Relaxed structures: I4/mmm In(001) on P63/mmc Nb2AlC(10-10)

12 cells of In(001) on 3 of Nb2AlC(10-10), with [1-10] along [1-210]; the film is strained by −0.7% and −0.8% in the plane and +1.9% along its normal. The learned potential PET-MAD placed the film on the substrate, for up to three pairs of terminations. DFT then relaxed up to 6 Å on each side of the interface, with the rest of the substrate held and the rest of the film rigid, and the same atoms of each slab alone.

The interface (Al30C30In60Nb60), relaxed in r2SCAN+rVV10:
180
Lattice="9.2898 0 0 0 13.9224 0 0 0 38.4" pbc="T T F"
Al 0 10.435 6.943
Al 3.096 10.435 6.943
Al 6.193 10.435 6.943
Nb 1.551 8.145 7.574
Nb 4.648 8.145 7.574
Nb 7.744 8.145 7.574
Nb 1.55 12.727 7.575
Nb 4.647 12.727 7.575
Nb 7.744 12.727 7.575
C -0.001 0.144 8.167
C 3.096 0.144 8.167
C 6.192 0.144 8.167
C 0 6.803 8.169
C 3.097 6.803 8.169
C 6.194 6.803 8.169
Nb 1.548 1.219 9.191
Nb 4.645 1.219 9.191
Nb 7.741 1.219 9.191
Nb 1.549 5.733 9.198
Nb 4.646 5.733 9.198
Nb 7.742 5.733 9.198
Al 1.55 10.438 9.268
Al 4.646 10.438 9.268
Al 7.743 10.438 9.268
Al 0.001 3.478 10.135
Al 3.098 3.478 10.135
Al 6.194 3.478 10.135
Nb 0.002 8.19 10.066
Nb 3.099 8.19 10.066
Nb 6.195 8.19 10.066
Nb 0.003 12.692 10.074
Nb 3.1 12.692 10.074
Nb 6.197 12.692 10.074
C 1.549 0.022 10.974
C 4.646 0.022 10.974
C 7.742 0.022 10.974
C 1.549 6.941 10.975
C 4.646 6.941 10.975
C 7.742 6.941 10.975
Al 3.094 10.44 11.839
Al 6.191 10.44 11.839
Al 9.288 10.44 11.839
Nb -0.001 1.247 11.867
Nb 3.096 1.247 11.867
Nb 6.193 1.247 11.867
Nb 0 5.715 11.868
Nb 3.097 5.715 11.868
Nb 6.194 5.715 11.868
Al 1.548 3.481 12.738
Al 4.645 3.481 12.738
Al 7.742 3.481 12.738
Nb 1.548 8.212 12.738
Nb 4.645 8.212 12.738
Nb 7.742 8.212 12.738
Nb 1.548 12.672 12.738
Nb 4.645 12.672 12.738
Nb 7.742 12.672 12.738
C 0 0 13.632
C 3.097 0 13.632
C 6.193 0 13.632
C 0 6.961 13.632
C 3.097 6.961 13.632
C 6.193 6.961 13.632
Nb 1.548 1.25 14.526
Nb 4.645 1.25 14.526
Nb 7.742 1.25 14.526
Nb 1.548 5.711 14.526
Nb 4.645 5.711 14.526
Nb 7.742 5.711 14.526
Al 1.548 10.442 14.526
Al 4.645 10.442 14.526
Al 7.742 10.442 14.526
Al 0.002 3.479 15.401
Al 3.095 3.478 15.402
Al 6.192 3.479 15.406
Nb -0.001 8.183 15.412
Nb 3.099 8.195 15.415
Nb 6.196 8.187 15.419
Nb 3.097 12.689 15.416
Nb 6.195 12.7 15.412
Nb 9.287 12.698 15.414
C 1.548 6.973 16.34
C 4.648 6.972 16.338
C 1.549 13.913 16.334
C 4.648 13.913 16.342
C 7.745 6.979 16.355
C 7.739 13.907 16.353
Al 0.005 10.438 17.028
Al 6.182 10.448 17.046
Nb 3.094 1.242 17.209
Nb 6.192 1.247 17.22
Nb 9.289 1.244 17.213
Nb 0.003 5.713 17.211
Nb 3.097 5.718 17.204
Nb 6.198 5.714 17.213
Al 3.098 10.444 17.209
Al 1.55 3.482 18.047
Al 4.632 3.479 18.029
Al 7.756 3.479 18.037
Nb 1.536 8.194 18.142
Nb 1.533 12.693 18.149
Nb 4.66 12.691 18.148
Nb 4.667 8.192 18.159
Nb 7.738 8.206 18.17
Nb 7.746 12.678 18.154
C 0.005 6.97 18.994
C 3.088 6.973 18.997
C 6.21 6.977 19.037
C 3.107 13.907 19.006
C 6.206 13.895 19.009
C 9.269 13.898 19.03
In 5.943 10.315 19.803
In 0.252 10.581 19.764
Nb 1.54 1.17 19.889
Nb 4.65 1.185 19.904
Nb 7.734 1.169 19.916
Nb 1.554 5.77 19.903
Nb 4.649 5.778 19.875
Nb 7.755 5.792 19.91
Al 9.278 3.438 20.426
Al 3.097 3.478 20.417
Al 6.211 3.519 20.357
In 3.248 8.6 20.84
In 2.84 12.251 20.858
In 9.278 8.074 21.241
In 5.935 12.861 21.375
In 7.882 10.71 22.21
In 0.029 0.588 22.368
In 3.104 1.246 22.414
In 6.226 6.141 22.407
In 3.126 5.663 22.459
In 6.231 1.842 22.596
In 0.084 5.287 22.617
In 2.815 10.42 23.313
In 4.119 3.538 24.235
In 1.168 7.654 24.238
In 4.288 7.855 24.201
In 7.378 8.409 24.221
In 5.59 11.259 24.332
In 0.357 11.839 24.324
In 0.879 2.669 24.404
In 7.296 4.247 24.533
In 7.357 0.055 24.612
In 3.125 13.483 24.694
In 2.984 2.142 26.854
In 7.629 2.142 26.854
In 0.662 4.462 26.854
In 5.306 4.462 26.854
In 2.984 6.782 26.854
In 7.629 6.782 26.854
In 0.662 9.103 26.854
In 5.306 9.103 26.854
In 2.984 11.423 26.854
In 7.629 11.423 26.854
In 0.662 13.744 26.854
In 5.306 13.744 26.854
In 0.661 2.136 29.221
In 5.306 2.136 29.221
In 2.984 4.456 29.221
In 7.628 4.456 29.221
In 0.661 6.777 29.221
In 5.306 6.777 29.221
In 2.984 9.097 29.221
In 7.628 9.097 29.221
In 0.661 11.417 29.221
In 5.306 11.417 29.221
In 2.984 13.738 29.221
In 7.628 13.738 29.221
In 2.984 2.14 31.605
In 7.629 2.14 31.605
In 0.661 4.46 31.605
In 5.306 4.46 31.605
In 2.984 6.78 31.605
In 7.629 6.78 31.605
In 0.661 9.101 31.605
In 5.306 9.101 31.605
In 2.984 11.421 31.605
In 7.629 11.421 31.605
In 0.661 13.742 31.605
In 5.306 13.742 31.605

The strained slab of I4/mmm In(001) alone (In60), relaxed in r2SCAN+rVV10:
60
Lattice="9.2898 0 0 0 13.9224 0 0 0 23.04" pbc="T T F"
In 3.051 2.174 6.607
In 7.696 2.174 6.607
In 0.729 4.494 6.607
In 5.373 4.494 6.607
In 3.051 6.815 6.607
In 7.696 6.815 6.607
In 0.729 9.135 6.607
In 5.373 9.135 6.607
In 3.051 11.456 6.607
In 7.696 11.456 6.607
In 0.729 13.776 6.607
In 5.373 13.776 6.607
In 0.728 2.174 9.077
In 5.373 2.174 9.077
In 3.051 4.495 9.077
In 7.696 4.495 9.077
In 0.728 6.815 9.077
In 5.373 6.815 9.077
In 3.051 9.136 9.077
In 7.696 9.136 9.077
In 0.728 11.456 9.077
In 5.373 11.456 9.077
In 3.051 13.776 9.077
In 7.696 13.776 9.077
In 3.053 2.174 11.52
In 7.697 2.174 11.52
In 0.73 4.494 11.52
In 5.375 4.494 11.52
In 3.053 6.814 11.52
In 7.697 6.814 11.52
In 0.73 9.135 11.52
In 5.375 9.135 11.52
In 3.053 11.455 11.52
In 7.697 11.455 11.52
In 0.73 13.776 11.52
In 5.375 13.776 11.52
In 0.73 2.168 13.887
In 5.375 2.168 13.887
In 3.052 4.488 13.887
In 7.697 4.488 13.887
In 0.73 6.808 13.887
In 5.375 6.808 13.887
In 3.052 9.129 13.887
In 7.697 9.129 13.887
In 0.73 11.449 13.887
In 5.375 11.449 13.887
In 3.052 13.77 13.887
In 7.697 13.77 13.887
In 3.052 2.171 16.271
In 7.697 2.171 16.271
In 0.73 4.492 16.271
In 5.375 4.492 16.271
In 3.052 6.812 16.271
In 7.697 6.812 16.271
In 0.73 9.133 16.271
In 5.375 9.133 16.271
In 3.052 11.453 16.271
In 7.697 11.453 16.271
In 0.73 13.773 16.271
In 5.375 13.773 16.271
